Relaxed structures: amorphous SiO2/HfO2 with an oxide layer of 75% Al and 25% U

Each slab has the added oxide between SiO2 below and HfO2 above. Learned potentials melted, quenched and relaxed it. DFT then relaxed only its middle, for up to 12 steps.

A slab (Al6Hf24O111Si24U2), relaxed in r2SCAN:
167
Lattice="10.5 0 0 0 10.5 0 0 0 29" pbc="T T F"
O 6.88 1.986 5.29
O 9.453 3.037 5.28
O 0.9 5.006 5.383
O 8.8 5.603 5.504
O 7.811 8.13 5.525
O 8.746 0.333 5.663
O 3.539 5.602 5.681
O 6.226 5.941 5.783
O 4.389 0.881 5.942
Si 8.409 1.913 5.866
Si 9.922 4.499 5.9
O 1.839 7.519 5.894
O 4.967 3.49 5.989
Si 2.026 5.938 6.147
Si 7.684 6.596 6.127
Si 5.539 1.998 6.213
O 10.185 8.838 6.213
O 2.057 10.131 6.194
Si 4.941 5.082 6.3
Si 8.664 9.329 6.273
Si 1.22 8.806 6.637
Si 3.386 0.126 6.984
O 8.416 2.32 7.437
O 10.035 4.465 7.529
O 1.813 5.718 7.748
O 7.998 6.759 7.741
O 3.985 9.291 7.67
O 5.978 1.661 7.759
O 8.048 9.364 7.793
O 4.933 5.23 7.903
O 3.024 1.074 8.227
O 1.68 3.224 8.326
O 1.264 8.725 8.258
Si 0.859 4.606 8.443
O 5.887 7.891 8.452
Si 7.259 2.281 8.552
Si 7.469 8.053 8.593
Si 4.512 8.521 8.971
Si 2.867 2.392 9.108
O 6.795 3.703 9.174
Si 5.312 4.407 9.236
O 4.181 3.284 9.271
O 9.946 10.268 9.459
O 7.669 1.121 9.642
Si 0.66 9.218 9.656
O 3.712 7.359 9.782
O 0.487 4.784 9.988
O 7.811 8.721 10.047
O 4.447 9.803 10.082
Si 8.457 10.272 10.128
O 5.247 5.385 10.521
O 0.085 7.969 10.531
O 1.842 9.839 10.507
O 2.818 1.679 10.565
Si 3.233 0.107 10.865
Si 3.997 6.317 11.015
O 2.721 5.347 11.196
Si 1.203 4.848 11.45
O 8.649 10.441 11.72
Si 0.309 7.57 12.075
O 0.364 5.981 12.223
O 1.119 3.529 12.353
O 4.323 7.043 12.42
O 3.316 0.034 12.463
O 1.634 8.229 12.733
Si 9.253 0.39 13.114
O 0.437 0.458 13.099
O 7.158 7.712 13.066
O 9.734 8.069 13.173
Al 1.923 9.91 13.222
O 9.008 1.979 13.415
Hf 0.624 2.471 13.946
Si 4.404 7.298 14.027
O 8.626 10.081 14.341
O 4.674 8.869 14.371
U 8.122 7.721 14.562
O 6.769 3.689 14.707
O 5.601 6.449 14.7
Al 8.271 2.869 14.774
O 10.342 6.202 14.846
O 2.981 6.902 14.777
O 2.161 2.189 15.03
O 1.832 9.432 14.955
O 9.869 3.678 15.063
U 1.057 7.659 15.228
O 5.726 0.658 15.456
Si 5.441 9.613 15.605
O 6.908 8.847 15.796
Hf 5.881 4.902 15.941
O 9.516 8.36 15.944
O 0.056 1.029 15.98
O 8.054 1.778 16.109
O 3.971 4.472 16.225
Al 9.861 5.014 16.245
O 8.135 5.701 16.188
Hf 8.971 10.472 16.463
Al 1.648 1.544 16.582
Al 6.427 1.658 16.78
O 0.868 5.805 17.023
O 4.659 9.247 17.004
O 1.424 8.195 17.25
O 2.313 0.18 17.493
O 6.457 3.574 17.609
Hf 2.687 4.849 17.59
O 6.076 6.338 17.615
Al 3.128 8.599 17.615
O 1.544 3.053 17.663
O 4.985 1.584 17.776
O 7.21 0.214 17.888
O 9.427 4.234 17.853
O 3.385 6.843 18.102
Hf 7.78 5.394 18.28
O 9.705 10.094 18.297
O 9.051 6.841 18.782
Hf 0.456 7.014 18.927
O 3.893 4.538 19.126
Hf 5.226 10.411 19.057
Hf 0.126 3.291 19.229
Hf 5.102 2.976 19.254
Hf 5.088 6.842 19.288
O 3.646 9.101 19.268
Hf 2.122 0.034 19.429
O 9.015 2.141 19.415
Hf 8.448 0.367 19.555
O 1.032 5.164 19.67
O 6.196 8.569 19.746
O 3.774 1.272 19.758
O 6.427 5.211 19.847
O 6.48 1.441 19.93
O 1.083 1.638 19.888
O 1.143 8.669 19.855
O 5.061 3.364 21.477
O 10.31 3.359 21.468
O 5.061 6.864 21.476
O 10.308 6.863 21.469
O 5.062 10.367 21.476
O 10.311 10.364 21.473
O 2.341 3.366 21.664
O 7.589 3.366 21.67
O 2.34 6.864 21.668
O 7.59 6.867 21.676
O 2.341 10.363 21.667
O 7.591 10.369 21.671
Hf 1.226 1.613 21.95
Hf 6.475 1.617 21.96
Hf 1.228 5.112 21.951
Hf 6.478 5.116 21.961
Hf 1.228 8.614 21.952
Hf 6.479 8.618 21.959
Hf 3.811 3.364 23.059
Hf 9.066 3.364 23.057
Hf 3.814 6.863 23.06
Hf 9.068 6.864 23.06
Hf 3.813 10.364 23.059
Hf 9.065 10.366 23.059
O 5.111 1.614 23.436
O 10.363 1.615 23.429
O 5.112 5.115 23.435
O 10.364 5.112 23.425
O 5.112 8.613 23.432
O 10.364 8.609 23.428
O 2.668 1.616 23.475
O 7.92 1.617 23.484
O 2.669 5.114 23.481
O 7.922 5.115 23.486
O 2.669 8.615 23.482
O 7.922 8.62 23.486

A slab (Al6Hf24O111Si24U2), relaxed in r2SCAN:
167
Lattice="10.5 0 0 0 10.5 0 0 0 30" pbc="T T F"
O 8.882 0.385 5.436
O 0.942 1.291 5.529
O 6.196 0.616 5.748
O 3.593 0.827 5.663
O 0.524 9.231 5.658
O 0.556 6.672 5.89
Si 10.387 0.167 6.016
O 7.774 2.646 6.229
O 2.601 3.229 6.171
Si 7.65 1.052 6.281
Si 2.325 1.642 6.272
O 9.667 4.363 6.387
O 2.803 8.039 6.395
Si 1.197 8.036 6.511
Si 4.857 0.524 6.646
O 5.389 7.23 6.578
O 7.023 5.058 6.651
Si 8.195 3.984 7.008
O 4.294 5.002 6.982
Si 0.125 5.529 6.956
Si 5.708 5.776 7.239
Si 4.173 8.086 7.255
O 4.696 9.592 7.348
Si 2.924 4.26 7.386
O 10.269 0.291 7.626
O 1.544 5.079 7.616
O 7.701 0.554 7.833
O 2.305 1.253 7.875
O 4.858 1.587 7.904
O 9.619 6.216 8.05
O 0.794 8.129 8.108
O 8.791 8.791 8.53
Si 8.999 10.402 8.536
O 8.339 3.732 8.604
O 3.883 7.493 8.749
Si 3.509 1.893 8.782
O 3.242 3.494 8.791
O 5.988 5.991 8.827
Si 9.894 7.629 8.787
Si 5.013 6.929 9.765
O 9.155 0.731 9.895
Si 8.859 3.689 10.151
O 3.725 1.302 10.27
O 10.467 3.334 10.269
O 5.927 8.165 10.281
O 9.876 7.348 10.408
O 8.685 5.169 10.787
O 4.225 6.142 10.939
O 0.217 9.605 11.135
O 7.92 2.876 11.195
O 1.746 5.049 11.267
Si 9.372 10.437 11.264
O 8.029 9.541 11.421
Si 0.969 3.652 11.546
Si 8.936 6.53 11.514
O 2.1 7.622 11.589
Si 6.783 8.519 11.608
Si 3.679 2.043 11.713
Si 2.802 6.203 11.748
O 2.176 2.584 11.843
O 4.878 3.081 11.9
O 7.514 7.113 11.996
Al 0.56 8.179 12.031
Al 6.555 2.978 12.332
O 9.661 0.879 12.542
O 5.802 9.124 12.698
O 10.481 3.618 12.821
O 9.949 6.778 12.769
O 3.963 0.859 12.967
O 6.87 1.411 13.022
O 3.11 6.003 13.325
Al 5.74 0.185 13.377
Hf 9.002 2.574 13.616
O 7.414 3.819 13.707
O 0.233 8.856 13.716
Al 10.489 0.052 13.94
O 1.47 0.901 14.042
Si 2.993 0.718 14.384
Al 9.983 7.401 14.546
Si 2.598 6.208 14.833
O 9.225 0.757 14.953
O 1.045 6.676 15.098
O 6.105 10.447 15.098
O 3.604 1.879 15.348
O 9.466 3.545 15.327
O 3.393 9.943 15.27
O 2.323 4.671 15.381
O 8.671 8.458 15.399
O 5.582 3.911 15.704
O 9.124 6.148 15.664
O 3.741 6.979 15.654
U 7.463 4.112 16.115
O 6.68 6.325 16.146
U 7.623 0.047 16.298
O 7.407 2.108 16.32
Hf 3.538 3.504 16.523
Hf 0.39 4.86 16.451
Si 8.019 7.328 16.452
Al 4.99 6.576 16.748
Hf 3.803 0.289 17.104
O 6.902 8.586 17.073
O 1.602 3.25 17.331
O 4.303 5.116 17.515
O 9.324 4.316 17.681
O 8.831 0.145 17.825
O 5.822 0.203 17.795
O 1.938 0.325 17.885
O 1.268 5.902 17.886
O 8.687 7.157 17.924
O 3.838 2.163 17.977
O 6.821 4.085 18.185
O 3.801 9.146 18.338
O 5.456 7.015 18.486
Hf 5.79 9.008 18.842
Hf 2.007 2.233 19.113
Hf 5.46 5.117 19.172
Hf 2.031 9.536 19.529
Hf 9.049 4.121 19.651
O 10.457 8.967 19.675
Hf 9.244 0.413 19.807
O 0.618 3.668 19.828
Hf 1.65 5.563 19.752
Hf 9.077 7.547 19.764
O 0.608 0.924 19.945
O 3.361 4.158 19.857
O 8.296 2.21 19.99
O 7.582 9.198 19.999
O 3.194 0.612 20.057
O 7.443 5.663 20.11
O 10.179 5.949 20.133
O 2.597 7.463 20.066
O 5.132 9.175 20.963
O 5.203 2.278 21.186
O 5.064 5.742 21.154
O 8.515 0.37 21.757
Hf 4.077 0.577 21.836
O 8.498 4.014 21.773
Hf 3.873 7.498 21.752
O 8.489 7.531 21.774
O 2.68 9.293 21.844
O 2.744 2.285 21.912
Hf 4.049 3.928 21.875
O 2.629 5.691 21.878
Hf 7.013 2.246 22.131
Hf 7.012 5.75 22.13
Hf 7.013 9.247 22.134
O 6.125 3.997 22.748
O 6.123 0.497 22.756
O 0.098 2.237 22.787
O 0.097 5.743 22.79
O 6.122 7.497 22.757
O 0.097 9.241 22.798
Hf 9.535 0.495 23.503
Hf 9.537 3.996 23.49
Hf 9.535 7.495 23.499
O 3.175 0.493 23.676
Hf 1.849 2.242 23.723
O 3.177 3.997 23.675
Hf 1.85 5.744 23.725
O 3.179 7.495 23.687
Hf 1.85 9.241 23.729
O 8.321 2.245 23.85
O 8.319 5.739 23.846
O 8.318 9.241 23.856
O 0.809 0.495 24.572
O 0.81 3.99 24.563
O 0.808 7.49 24.57

A slab (Al6Hf24O111Si24U2), relaxed in r2SCAN:
167
Lattice="10.5 0 0 0 10.5 0 0 0 29" pbc="T T F"
O 8.595 2.858 5.189
O 0.786 3.398 5.365
O 10.207 0.818 5.454
O 5.875 2.416 5.511
O 2.65 5.409 5.528
O 3.262 2.797 5.664
O 3.583 8.041 5.738
O 1.741 9.798 5.73
Si 10.053 2.413 5.792
O 4.184 0.282 5.95
Si 7.246 3.088 6.091
Si 2.167 3.931 6.069
O 9.866 8.601 6.148
Si 4.482 1.883 6.195
O 5.073 6.066 6.302
Si 3.532 6.531 6.342
O 7.477 7.368 6.339
Si 3.209 9.513 6.325
Si 0.245 10.005 6.264
O 7.181 4.684 6.373
Si 6.567 6.095 6.876
Si 8.673 8.107 7.172
O 10.048 2.59 7.402
O 7.49 2.323 7.5
O 2.063 4.099 7.703
O 4.572 2.184 7.784
O 2.935 6.519 7.862
O 3.147 9.309 7.928
O 0.291 10.341 7.854
O 8.343 9.506 7.966
Si 8.811 2.454 8.422
O 8.938 7.068 8.441
O 6.499 6.269 8.497
Si 2.335 5.307 8.774
Si 9.527 10.202 8.864
Si 4.58 1.423 9.245
O 9.012 1.145 9.346
O 5.845 0.379 9.419
O 8.756 3.718 9.433
Si 7.625 6.992 9.436
Si 3.178 9.506 9.52
O 3.213 0.617 9.599
O 3.647 4.835 9.625
O 1.126 5.583 9.816
O 6.286 4.21 10.025
O 7.024 8.382 9.993
O 9.841 9.27 10.104
O 1.912 8.851 10.246
O 4.487 8.899 10.287
O 4.533 2.491 10.434
Si 5.98 9.56 10.403
Si 4.758 4.07 10.489
Si 7.793 4.407 10.528
O 8.058 6.004 10.634
Si 0.544 8.863 11.09
Si 0.985 5.916 11.422
O 0.22 7.332 11.591
O 6.442 10.082 11.866
O 8.025 3.805 12.017
O 4.668 4.571 12.016
O 2.49 6.029 11.994
O 0.224 4.823 12.381
O 0.471 9.783 12.377
Si 3.451 5.108 12.91
Si 6.989 9.706 13.367
O 2.567 3.817 13.471
O 6.073 2.625 13.588
O 6.524 8.187 13.65
O 8.577 9.823 13.577
Al 10.145 9.059 13.722
O 9.719 2.712 13.932
U 7.718 3.738 14.042
O 6.849 5.354 14.04
O 4.04 5.978 14.096
O 1.391 8.31 14.226
U 0.684 3.987 14.305
O 6.201 0.204 14.424
O 1.317 5.715 14.843
Hf 5.305 7.237 14.824
Si 5.739 1.668 14.895
O 2.118 0.23 14.98
Si 2.437 9.18 15.139
O 9.686 7.982 15.159
O 3.953 8.673 15.185
O 9.266 4.776 15.291
O 4.284 1.858 15.482
Al 0.783 7.268 15.646
Al 2.697 1.491 16.001
O 6.794 2.429 15.951
O 1.508 2.828 16.197
O 5.913 6.23 16.355
Al 8.684 8.236 16.569
O 1.722 8.647 16.575
O 7.169 9.025 16.563
Al 9.245 5.269 16.988
O 0.303 6.293 17.065
O 8.31 6.759 17.528
O 2.509 0.897 17.711
O 7.746 4.347 17.817
O 9.825 8.707 17.87
O 5.224 0.881 18.004
O 7.769 0.838 18.05
Hf 6.572 2.537 18.082
O 10.165 4.114 18.057
O 5.206 4.176 18.132
O 0.048 0.884 18.222
Hf 6.309 5.964 18.199
Hf 6.433 9.733 18.22
Hf 1.155 2.67 18.326
O 5.395 7.894 18.326
Hf 1.151 9.634 18.316
O 2.21 4.609 18.625
Al 1.16 6.004 18.576
O 2.169 7.391 18.883
Hf 3.851 0.852 19.517
Hf 9.061 0.769 19.581
Hf 3.893 4.143 19.637
Hf 9.033 7.743 19.578
O 2.623 2.461 19.741
Hf 8.91 4.26 19.677
Hf 3.9 7.971 19.657
O 7.837 9.366 19.661
O 2.67 9.699 19.656
O 7.83 2.588 19.757
O 7.772 6.071 19.863
O 10.445 6.093 19.938
O 4.803 6.026 19.988
O 5.164 2.512 20.056
O 10.375 2.612 20.086
O 10.426 9.518 20.101
O 5.138 9.692 20.079
O 3.982 0.815 21.728
O 9.232 0.821 21.722
O 3.978 4.319 21.726
O 9.227 4.321 21.723
O 3.981 7.819 21.729
O 9.23 7.812 21.726
O 1.258 0.814 21.924
O 6.51 0.815 21.915
O 1.256 4.315 21.928
O 6.505 4.315 21.916
O 1.258 7.809 21.927
O 6.507 7.816 21.917
Hf 0.143 2.564 22.21
Hf 5.392 2.564 22.207
Hf 0.141 6.062 22.216
Hf 5.391 6.065 22.206
Hf 0.145 9.562 22.209
Hf 5.391 9.566 22.21
Hf 2.729 0.812 23.314
Hf 7.979 0.815 23.305
Hf 2.73 4.313 23.314
Hf 7.976 4.314 23.307
Hf 2.729 7.811 23.316
Hf 7.976 7.814 23.308
O 1.58 2.563 23.74
O 4.022 2.564 23.68
O 6.829 2.565 23.733
O 9.27 2.567 23.678
O 1.582 6.062 23.746
O 4.025 6.065 23.682
O 6.829 6.065 23.731
O 9.271 6.064 23.687
O 1.58 9.561 23.739
O 4.022 9.567 23.685
O 6.83 9.565 23.734
O 9.271 9.568 23.676

A slab (Al6Hf24O111Si24U2), relaxed in r2SCAN:
167
Lattice="10.5 0 0 0 10.5 0 0 0 29" pbc="T T F"
O 2.804 2.815 5.279
O 8.186 3.61 5.26
O 5.684 2.677 5.426
O 4.209 0.537 5.489
O 9.304 6.249 5.516
O 7.726 0.898 5.644
O 0.268 4.088 5.599
O 0.856 7.983 5.701
Si 4.201 2.12 5.851
Si 7.235 2.443 5.934
Si 9.264 4.665 5.933
O 8.827 8.846 5.943
O 6.186 9.282 5.922
O 3.549 8.567 6.009
Si 1.425 3.113 6.17
Si 9.853 7.605 6.253
Si 4.667 9.713 6.31
Si 7.643 9.903 6.335
O 0.707 1.694 6.564
Si 2.077 8.446 6.685
O 1.689 9.894 7.289
O 4.124 2.274 7.457
O 8.797 4.752 7.488
O 7.365 2.613 7.557
O 1.978 3.761 7.555
Si 0.971 0.713 7.847
O 2.145 7.383 7.917
O 10.065 7.369 7.879
O 4.688 10.034 7.899
O 7.71 10.076 7.946
Si 2.926 2.761 8.424
Si 7.881 3.848 8.474
O 10.11 0.345 8.61
O 6.616 5 8.652
O 5.726 7.614 8.824
O 1.993 1.491 8.854
Si 0.854 7.152 8.882
Si 8.653 0.003 9.126
Si 5.156 9.115 9.217
O 8.061 1.352 9.626
Si 6.114 6.204 9.6
O 1.392 5.85 9.71
O 3.311 3.324 9.894
O 8.178 3.653 10.062
O 0.573 8.215 10.097
O 6.224 10.012 10.068
O 8.808 9.494 10.335
O 4.034 8.79 10.4
O 4.361 1.131 10.547
O 4.881 5.713 10.578
O 9.659 5.731 10.697
O 7.236 6.627 10.712
Si 8.126 2.246 10.926
Si 0.705 5.6 11.146
Si 5.712 0.574 11.216
Si 3.366 2.259 11.173
Si 10.016 8.865 11.154
O 1.935 1.677 11.633
Si 8.539 6.442 11.599
O 6.771 1.72 11.688
O 9.424 2.103 11.809
O 1.009 4.166 11.785
Si 4.346 8.811 12.004
O 9.176 7.832 12.09
Al 0.54 2.494 12.168
Si 4.792 5.891 12.182
O 0.333 9.733 12.233
O 5.254 10.081 12.446
O 4.158 2.748 12.47
O 0.992 6.509 12.505
O 5.058 7.45 12.523
O 2.928 8.845 12.824
O 8.418 5.561 12.946
O 5.898 4.91 12.988
O 3.508 5.291 12.964
Al 4.322 3.846 13.748
U 1.237 8.63 13.822
O 0.445 3.1 13.891
Si 7.309 4.904 13.895
U 1.185 4.855 14.175
O 7.74 3.423 14.405
O 10.263 8.36 14.782
O 2.766 3.686 14.887
O 1.991 6.598 14.963
O 1.855 10.175 15.075
O 5.205 3.482 15.247
O 7.044 5.606 15.326
O 10.394 5.005 15.752
Hf 6.993 3.788 16.243
Al 3.052 10.376 16.282
O 3.952 1.435 16.449
Al 3.79 3.411 16.357
O 3.53 8.522 16.502
Al 2.693 6.752 16.633
O 3.784 5.292 16.697
O 1.101 6.654 17.545
O 7.985 2.453 17.597
Hf 10.008 5.348 17.713
O 5.463 3.477 17.837
O 7.84 4.972 17.846
O 2.987 3.21 18.07
O 0.099 3.326 18.053
O 0.28 10.244 18.108
O 2.983 10.395 18.1
O 8.402 10.239 18.195
Hf 9.68 1.493 18.312
O 9.107 7.192 18.261
O 3.27 6.893 18.428
Hf 4.329 8.626 18.382
Hf 4.408 1.589 18.514
Hf 4.539 5.268 18.64
O 5.763 7.19 18.594
O 5.534 10.203 18.567
Al 9.567 8.881 18.701
Hf 7.276 3.466 19.431
Hf 7.519 6.619 19.496
Hf 1.638 3.376 19.576
O 0.624 5.184 19.603
Hf 7.158 0.073 19.674
Hf 1.667 6.859 19.653
Hf 1.674 10.329 19.657
O 0.644 1.593 19.819
O 6.015 1.827 19.751
O 0.527 8.526 19.814
O 6.062 5.029 19.897
O 8.528 1.665 20.039
O 3.171 1.552 20.098
O 3.156 5.009 20.092
O 8.202 8.634 20.093
O 3.195 8.725 20.094
O 8.585 4.996 20.161
O 2.017 3.339 21.745
O 7.268 3.347 21.748
O 2.022 6.845 21.744
O 7.272 10.344 21.749
O 2.021 10.35 21.749
O 7.27 6.843 21.75
O 4.546 3.342 21.942
O 9.796 3.345 21.945
O 4.548 6.845 21.946
O 9.798 6.843 21.939
O 4.55 10.345 21.94
O 9.798 10.344 21.947
Hf 3.431 1.593 22.233
Hf 8.684 1.593 22.233
Hf 3.435 5.093 22.228
Hf 8.682 5.094 22.233
Hf 3.436 8.595 22.23
Hf 8.684 8.593 22.233
Hf 0.769 3.342 23.332
Hf 6.017 3.343 23.333
Hf 0.77 6.842 23.328
Hf 6.02 6.843 23.336
Hf 0.77 10.343 23.334
Hf 6.019 10.344 23.332
O 2.063 1.595 23.708
O 7.311 1.596 23.704
O 2.064 5.093 23.698
O 7.313 5.095 23.708
O 2.064 8.595 23.7
O 7.314 8.593 23.706
O 4.87 1.593 23.759
O 10.121 1.594 23.76
O 4.872 5.093 23.757
O 10.123 5.096 23.758
O 4.873 8.597 23.761
O 10.123 8.591 23.759

A slab (Al6Hf24O111Si24U2), relaxed in r2SCAN:
167
Lattice="10.5 0 0 0 10.5 0 0 0 29" pbc="T T F"
O 7.322 1.73 5.321
O 6.641 9.567 5.401
O 9.236 10.458 5.43
O 0.609 8.67 5.546
O 7.77 4.581 5.639
O 7.495 7.1 5.587
O 1.306 0.767 5.79
Si 7.697 0.242 5.874
O 10.034 6.24 5.853
O 2.22 6.694 6.047
O 4.83 7.526 5.989
Si 6.352 8.117 6.133
Si 0.179 10.134 6.085
Si 7.357 3.101 6.228
Si 8.454 5.959 6.229
O 3.028 2.708 6.26
O 4.219 4.967 6.349
Si 0.727 7.261 6.347
Si 3.73 6.478 6.613
O 5.844 3.1 6.845
Si 1.938 1.7 6.962
Si 4.263 3.494 7.016
O 8.655 2.882 7.156
O 7.672 0.173 7.508
O 6.643 8.289 7.716
O 0.143 10.117 7.715
O 0.671 2.4 7.763
O 8.443 6.073 7.863
O 0.541 7.594 7.947
O 2.887 0.908 8.048
O 3.634 6.554 8.211
Si 9.725 2.888 8.344
Si 7.491 9.409 8.517
O 3.903 3.24 8.608
Si 0.024 8.908 8.795
O 10.012 4.357 8.979
O 8.919 8.752 8.95
Si 8.773 5.345 9.241
O 5.075 0.989 9.295
Si 3.638 1.743 9.264
O 9.042 2.051 9.558
O 5.748 6.081 9.729
Si 4.165 6.554 9.708
O 6.899 9.815 9.934
O 7.548 4.175 10.045
O 0.827 9.226 10.124
O 4.127 8.078 10.258
Si 5.941 0.454 10.524
O 3.312 5.464 10.509
O 8.344 6.332 10.453
O 3.046 1.76 10.732
Si 8.092 2.637 10.729
Si 6.867 5.651 10.778
O 6.817 1.725 11.056
Si 4.166 8.884 11.671
Si 1.12 9.711 11.667
O 5.101 10.219 11.68
O 0.832 0.76 11.938
Si 2.57 5.172 11.941
O 1.482 6.372 12.024
O 2.692 9.404 12.002
O 8.871 2.965 12.059
O 1.899 3.745 12.112
Al 2.089 2.002 12.227
O 6.346 5.676 12.266
O 0.277 8.68 12.602
O 4.827 7.855 12.728
O 3.8 5.416 13.003
Si 5.1 6.331 13.198
Si 0.822 7.259 13.211
Hf 8.777 2.328 13.941
O 10.176 6.455 13.935
O 2.377 1.786 14.027
O 7.942 0.488 14.103
O 2.105 7.618 14.178
O 7.051 3.223 14.484
O 5.652 6.341 14.697
O 8.382 8.323 14.774
O 9.802 3.791 14.883
O 10.266 1.315 14.962
O 5.101 1.419 15.139
Al 6.557 0.522 15.24
Al 3.423 0.997 15.245
Al 9.761 5.525 15.303
O 4.177 4.154 15.377
O 1.687 4.618 15.528
Si 2.063 8.472 15.541
O 6.056 9.332 15.488
Hf 1.059 2.76 15.684
O 0.567 8.996 15.742
O 3.123 9.725 15.697
Hf 9.403 10.057 15.658
O 7.944 5.717 15.851
U 6.01 4.011 15.98
U 7.021 7.671 15.966
O 7.738 1.079 16.486
O 2.652 1.845 16.639
Hf 3.044 5.315 16.71
O 2.75 7.41 16.666
O 10.256 5.975 16.909
O 8.317 9.124 17.092
O 5.353 5.363 17.224
O 10.416 3.159 17.537
O 10.101 0.368 17.596
O 7.637 3.649 17.584
O 5.539 7.747 17.559
O 4.96 2.953 17.712
O 4.598 0.239 17.901
Hf 3.789 8.918 17.86
Hf 8.78 1.885 18.001
Hf 8.922 5.249 18.128
Al 3.639 1.806 18.233
O 2.377 4.431 18.298
O 7.986 7.021 18.303
O 2.088 9.4 18.608
Al 8.587 8.621 18.738
O 2.076 1.726 19.19
Hf 0.712 0.061 19.309
O 7.227 1.666 19.301
Hf 0.954 3.466 19.348
Hf 5.998 3.606 19.371
Hf 6.137 6.87 19.413
Hf 5.958 0.107 19.465
O 7.278 5.152 19.612
O 7.128 8.993 19.596
O 10.063 4.967 19.703
O 4.603 8.736 19.743
O 9.977 1.848 19.785
O 4.792 5.312 19.807
O 9.909 9.014 19.752
O 4.67 1.837 19.871
O 0.631 0.041 21.476
O 5.881 0.042 21.466
O 0.63 3.54 21.473
O 5.878 3.545 21.466
O 0.632 7.045 21.472
O 5.88 7.041 21.464
O 3.353 0.045 21.659
O 8.606 0.042 21.666
O 3.349 3.542 21.658
O 8.604 3.544 21.666
O 3.354 7.043 21.666
O 8.602 7.046 21.66
Hf 4.469 1.794 21.945
Hf 4.467 5.292 21.947
Hf 4.47 8.794 21.945
Hf 9.721 1.793 21.958
Hf 9.717 5.296 21.951
Hf 9.721 8.793 21.956
Hf 1.888 0.042 23.057
Hf 7.133 0.041 23.052
Hf 1.883 3.541 23.055
Hf 7.13 3.542 23.052
Hf 1.883 7.042 23.056
Hf 7.13 7.042 23.051
O 0.589 1.794 23.433
O 5.837 1.795 23.419
O 0.585 5.297 23.424
O 5.833 5.293 23.423
O 0.591 8.792 23.431
O 5.837 8.794 23.42
O 3.033 1.793 23.475
O 8.278 1.792 23.479
O 3.027 5.289 23.476
O 8.275 5.295 23.475
O 3.033 8.796 23.475
O 8.279 8.79 23.479
